Relaxed structures from a DFT study of SiH2I adsorbed on Si-terminated TiSi(210) (axes b < c < a)

They can include metastable forms and reference structures, such as a clean host or a free molecule. Learned potentials proposed many of the starting structures, and made any amorphous part.

A slab (H2ISi33Ti32), relaxed in rev-vdW-DF2 with the first 36 atoms held:
68
Lattice="10.9641 0 0 -4.5495 8.8918 0 0 0 25" pbc="T T F"
Si -0.157 1.901 6
Si 4.657 3.206 6
Si -2.432 6.347 6
Si 2.382 7.652 6
Ti 2.087 3.151 6.142
Ti 6.984 4.295 6.142
Ti -0.188 7.597 6.142
Ti 4.709 8.741 6.142
Ti 1.447 0.019 6.636
Ti 6.344 1.162 6.636
Ti -0.828 4.465 6.636
Ti 4.069 5.608 6.636
Si 3.774 1.107 6.778
Si 8.588 2.413 6.778
Si 1.499 5.553 6.778
Si 6.313 6.859 6.778
Si 8.401 0.67 8.426
Si 2.251 1.975 8.426
Si 6.126 5.116 8.426
Si -0.024 6.421 8.426
Ti -0.319 1.92 8.568
Ti 4.578 3.064 8.568
Ti -2.594 6.366 8.568
Ti 2.303 7.51 8.568
Ti 7.73 3.234 9.062
Ti 1.663 4.377 9.062
Ti 5.455 7.68 9.062
Ti -0.612 8.823 9.062
Si 6.182 1.181 9.204
Si -0.907 4.322 9.204
Si 3.907 5.627 9.204
Si -3.182 8.768 9.204
Si -0.155 0.744 10.852
Si 3.72 3.885 10.852
Si -2.43 5.19 10.852
Si 1.445 8.331 10.852
Ti 8.235 0.709 11.011
Ti 2.172 1.826 11.033
Ti 5.959 5.127 11.04
Ti -0.101 6.273 11.031
Ti 5.328 2.011 11.513
Ti -0.747 3.153 11.502
Ti 3.048 6.439 11.488
Ti -3.014 7.582 11.506
Si 1.516 4.35 11.62
Si 5.365 7.562 11.632
Si -0.757 8.8 11.619
Si 7.636 3.128 11.697
Ti -0.227 0.63 13.346
Ti 3.584 3.949 13.35
Si 3.845 8.364 13.342
Ti -2.479 5.107 13.361
Ti 1.296 8.389 13.357
Si 1.306 2.739 13.518
Si 6.177 3.952 13.545
Si -0.942 7.178 13.513
Ti 2.932 0.837 13.763
Ti 0.664 5.276 13.764
Ti 5.567 6.426 13.897
Ti 7.874 1.877 13.978
Si 5.192 1.883 14.173
Si -0.924 3.229 14.163
Si 2.934 6.32 14.167
Si -3.17 7.629 14.152
Si 5.772 8.627 15.643
H 5.223 7.125 15.72
I 7.988 0.875 16.655
H 6.486 8.655 16.963

A slab (H2ISi33Ti32), relaxed in rev-vdW-DF2 with the first 36 atoms held:
68
Lattice="10.9641 0 0 -4.5495 8.8918 0 0 0 25" pbc="T T F"
Si -0.157 1.901 6
Si 4.657 3.206 6
Si -2.432 6.347 6
Si 2.382 7.652 6
Ti 2.087 3.151 6.142
Ti 6.984 4.295 6.142
Ti -0.188 7.597 6.142
Ti 4.709 8.741 6.142
Ti 1.447 0.019 6.636
Ti 6.344 1.162 6.636
Ti -0.828 4.465 6.636
Ti 4.069 5.608 6.636
Si 3.774 1.107 6.778
Si 8.588 2.413 6.778
Si 1.499 5.553 6.778
Si 6.313 6.859 6.778
Si 8.401 0.67 8.426
Si 2.251 1.975 8.426
Si 6.126 5.116 8.426
Si -0.024 6.421 8.426
Ti -0.319 1.92 8.568
Ti 4.578 3.064 8.568
Ti -2.594 6.366 8.568
Ti 2.303 7.51 8.568
Ti 7.73 3.234 9.062
Ti 1.663 4.377 9.062
Ti 5.455 7.68 9.062
Ti -0.612 8.823 9.062
Si 6.182 1.181 9.204
Si -0.907 4.322 9.204
Si 3.907 5.627 9.204
Si -3.182 8.768 9.204
Si -0.155 0.744 10.852
Si 3.72 3.885 10.852
Si -2.43 5.19 10.852
Si 1.445 8.331 10.852
Ti 8.236 0.67 11.015
Ti 2.167 1.829 11.033
Ti 5.961 5.158 11.02
Ti -0.109 6.267 11.031
Ti 5.334 1.991 11.513
Ti -0.722 3.134 11.459
Ti 3.041 6.449 11.51
Ti -3.029 7.595 11.485
Si 7.655 3.115 11.631
Si 5.341 7.577 11.638
Si -0.762 8.806 11.605
Si 1.511 4.368 11.655
Ti -0.189 0.605 13.338
Si 6.077 3.903 13.324
Ti 3.563 3.925 13.363
Si -0.978 7.212 13.415
Ti 1.318 8.376 13.355
Si 1.341 2.708 13.501
Ti -2.496 5.053 13.488
Si 3.906 8.36 13.539
Ti 2.927 0.808 13.771
Ti 7.85 1.915 13.831
Ti 5.602 6.334 13.789
Ti 0.618 5.244 13.887
Si -0.893 3.026 14.045
Si 5.201 1.841 14.199
Si 2.95 6.284 14.2
Si -3.203 7.643 14.165
Si 7.322 3.868 15.396
H 7.815 2.358 15.707
I -0.941 5.351 16.244
H 6.521 4.119 16.636

A slab (H2ISi33Ti32), relaxed in rev-vdW-DF2 with the first 36 atoms held:
68
Lattice="10.9641 0 0 -4.5495 8.8918 0 0 0 25" pbc="T T F"
Si -0.157 1.901 6
Si 4.657 3.206 6
Si -2.432 6.347 6
Si 2.382 7.652 6
Ti 2.087 3.151 6.142
Ti 6.984 4.295 6.142
Ti -0.188 7.597 6.142
Ti 4.709 8.741 6.142
Ti 1.447 0.019 6.636
Ti 6.344 1.162 6.636
Ti -0.828 4.465 6.636
Ti 4.069 5.608 6.636
Si 3.774 1.107 6.778
Si 8.588 2.413 6.778
Si 1.499 5.553 6.778
Si 6.313 6.859 6.778
Si 8.401 0.67 8.426
Si 2.251 1.975 8.426
Si 6.126 5.116 8.426
Si -0.024 6.421 8.426
Ti -0.319 1.92 8.568
Ti 4.578 3.064 8.568
Ti -2.594 6.366 8.568
Ti 2.303 7.51 8.568
Ti 7.73 3.234 9.062
Ti 1.663 4.377 9.062
Ti 5.455 7.68 9.062
Ti -0.612 8.823 9.062
Si 6.182 1.181 9.204
Si -0.907 4.322 9.204
Si 3.907 5.627 9.204
Si -3.182 8.768 9.204
Si -0.155 0.744 10.852
Si 3.72 3.885 10.852
Si -2.43 5.19 10.852
Si 1.445 8.331 10.852
Ti 8.229 0.693 11.019
Ti 2.171 1.833 11.032
Ti 5.963 5.143 11.035
Ti -0.105 6.277 11.037
Ti 5.327 1.999 11.489
Ti -0.727 3.132 11.488
Ti 3.049 6.456 11.504
Ti -3.028 7.583 11.527
Si 1.519 4.365 11.623
Si 5.346 7.582 11.643
Si -0.76 8.797 11.623
Si 7.646 3.118 11.674
Ti -0.245 0.698 13.341
Ti 3.591 3.943 13.35
Si 6.163 3.92 13.432
Ti -2.495 5.093 13.362
Ti 1.302 8.387 13.353
Si 1.31 2.756 13.511
Si -0.964 7.2 13.529
Si 3.888 8.378 13.478
Ti 2.955 0.876 13.755
Ti 0.663 5.297 13.773
Ti 5.6 6.37 13.862
Ti 7.865 1.914 14.014
Si 5.195 1.888 14.149
Si -0.911 3.24 14.151
Si 2.959 6.312 14.191
Si -3.203 7.795 14.2
Si 7.555 5.82 15.588
H 5.968 5.911 15.737
I 7.795 1.637 16.658
H -3.07 6.154 17.011
